Relaxed crystal structures

Ba3Sc2H2O5 (I4/mmm), relaxed in r2SCAN+rVV10:
{"group": "I4/mmm", "cell": {"a": 4.149, "c": 22.373}, "sites": [["Ba", "2a", 0, 0, 0], ["Ba", "4e", 0, 0, 0.1734], ["Sc", "4e", 0, 0, 0.4109], ["O", "2b", 0, 0, 0.5], ["O", "8g", 0, 0.5, 0.1], ["H", "4e", 0, 0, 0.3021]]}

BaScHO2 (P4/mmm), relaxed in r2SCAN+rVV10:
{"group": "P4/mmm", "cell": {"a": 4.157, "c": 4.004}, "sites": [["Ba", "1d", 0.5, 0.5, 0.5], ["Sc", "1a", 0, 0, 0], ["O", "2f", 0, 0.5, 0], ["H", "1b", 0, 0, 0.5]]}

KBaScH6 (F-43m), relaxed in r2SCAN+rVV10:
{"group": "F-43m", "cell": {"a": 8.338}, "sites": [["Sc", "4a", 0, 0, 0], ["Ba", "4c", 0.25, 0.25, 0.25], ["K", "4d", 0.75, 0.75, 0.75], ["H", "24f", 0.2356, 0, 0]]}

KBaScH6 (P-6), relaxed in r2SCAN+rVV10:
{"group": "P-6", "cell": {"a": 6.18, "c": 3.632}, "sites": [["K", "1a", 0, 0, 0], ["Ba", "1d", "1/3", "2/3", 0.5], ["Sc", "1e", "2/3", "1/3", 0], ["H", "3j", 0.019, 0.4347, 0], ["H", "3k", 0.4142, 0.256, 0.5]]}

NaBaScH6 (P-6), relaxed in r2SCAN+rVV10:
{"group": "P-6", "cell": {"a": 6.014, "c": 3.57}, "sites": [["Na", "1a", 0, 0, 0], ["Ba", "1d", "1/3", "2/3", 0.5], ["Sc", "1e", "2/3", "1/3", 0], ["H", "3j", 0.0172, 0.3872, 0], ["H", "3k", 0.416, 0.2722, 0.5]]}

RbBaScH6 (P-6), relaxed in r2SCAN+rVV10:
{"group": "P-6", "cell": {"a": 6.259, "c": 3.66}, "sites": [["Rb", "1a", 0, 0, 0], ["Ba", "1d", "1/3", "2/3", 0.5], ["Sc", "1e", "2/3", "1/3", 0], ["H", "3j", 0.0199, 0.4554, 0], ["H", "3k", 0.4189, 0.2504, 0.5]]}

Ba3Au2Sc2O5 (I4/mmm), relaxed in r2SCAN:
{"group": "I4/mmm", "cell": {"a": 4.173, "c": 25.855}, "sites": [["Ba", "2a", 0, 0, 0], ["Ba", "4e", 0, 0, 0.1528], ["Sc", "4e", 0, 0, 0.4235], ["O", "2b", 0, 0, 0.5], ["O", "8g", 0, 0.5, 0.0869], ["Au", "4e", 0, 0, 0.2826]]}

Ba3Sc2H2O5 (I4/mmm), relaxed in r2SCAN+rVV10:
{"group": "I4/mmm", "cell": {"a": 4.169, "c": 22.759}, "sites": [["Ba", "2a", 0, 0, 0], ["Ba", "4e", 0, 0, 0.1772], ["Sc", "4e", 0, 0, 0.4141], ["O", "2b", 0, 0, 0.5], ["O", "8g", 0, 0.5, 0.0993], ["H", "4d", 0, 0.5, 0.25]]}

Ba2BiScO5 (I4mm), relaxed in r2SCAN+rVV10:
{"group": "I4mm", "cell": {"a": 6.061, "c": 8.084}, "sites": [["Ba", "4b", 0, 0.5, 0], ["Bi", "2a", 0, 0, 0.2483], ["Sc", "2a", 0, 0, 0.7545], ["O", "2a", 0, 0, 0.9935], ["O", "8c", 0.2376, 0.2376, 0.7077]]}

Ba2BiScO5 (I4mm), relaxed in r2SCAN:
{"group": "I4mm", "cell": {"a": 6.082, "c": 8.185}, "sites": [["Ba", "4b", 0, 0.5, 0], ["Bi", "2a", 0, 0, 0.2417], ["Sc", "2a", 0, 0, 0.7522], ["O", "2a", 0, 0, 0.9892], ["O", "8c", 0.237, 0.237, 0.7028]]}

BaPbSc2O5 (P4mm), relaxed in r2SCAN:
{"group": "P4mm", "cell": {"a": 4.126, "c": 7.988}, "sites": [["Ba", "1a", 0, 0, 0], ["Pb", "1a", 0, 0, 0.4922], ["Sc", "1b", 0.5, 0.5, 0.2294], ["Sc", "1b", 0.5, 0.5, 0.7345], ["O", "1b", 0.5, 0.5, -0.0199], ["O", "2c", 0.5, 0, 0.2578], ["O", "2c", 0.5, 0, 0.6886]]}
